Relaxed crystal structures

BaTi2As2O (P4/mmm), relaxed in PBE:
{"group": "P4/mmm", "cell": {"a": 4.052, "c": 7.367}, "sites": [["Ba", "1d", 0.5, 0.5, 0.5], ["Ti", "2f", 0, 0.5, 0], ["As", "2g", 0, 0, 0.2431], ["O", "1c", 0.5, 0.5, 0]]}

Ba3Rh4Ge4 (I-43m), relaxed in PBE:
{"group": "I-43m", "cell": {"a": 7.922}, "sites": [["Ba", "6b", 0, 0.5, 0.5], ["Rh", "8c", 0.1304, 0.1304, 0.1304], ["Ge", "8c", 0.314, 0.314, 0.314]]}

BaPd2As2 (P4/mmm), relaxed in PBE:
{"group": "P4/mmm", "cell": {"a": 4.41, "c": 5.778}, "sites": [["Ba", "1a", 0, 0, 0], ["Pd", "2e", 0, 0.5, 0.5], ["As", "2h", 0.5, 0.5, 0.2675]]}

BaOs2As2 (I4/mmm), relaxed in PBE:
{"group": "I4/mmm", "cell": {"a": 4.175, "c": 12.571}, "sites": [["Ba", "2a", 0, 0, 0], ["Os", "4d", 0, 0.5, 0.25], ["As", "4e", 0, 0, 0.3534]]}

BaOs2Ge2 (I4/mmm), relaxed in PBE:
{"group": "I4/mmm", "cell": {"a": 4.339, "c": 11.222}, "sites": [["Ba", "2a", 0, 0, 0], ["Os", "4d", 0, 0.5, 0.25], ["Ge", "4e", 0, 0, 0.3557]]}

BaRu4As12 (Im-3), relaxed in PBE:
{"group": "Im-3", "cell": {"a": 8.642}, "sites": [["Ba", "2a", 0, 0, 0], ["Ru", "8c", 0.25, 0.25, 0.25], ["As", "24g", 0, 0.3528, 0.1522]]}

BaRh2Si2 (I4/mmm), relaxed in PBE:
{"group": "I4/mmm", "cell": {"a": 4.131, "c": 12.131}, "sites": [["Ba", "2a", 0, 0, 0], ["Rh", "4d", 0, 0.5, 0.25], ["Si", "4e", 0, 0, 0.3466]]}

Ba3Ru4As4 (I-43m), relaxed in PBE:
{"group": "I-43m", "cell": {"a": 7.873}, "sites": [["Ba", "6b", 0, 0.5, 0.5], ["Ru", "8c", 0.1267, 0.1267, 0.1267], ["As", "8c", 0.313, 0.313, 0.313]]}
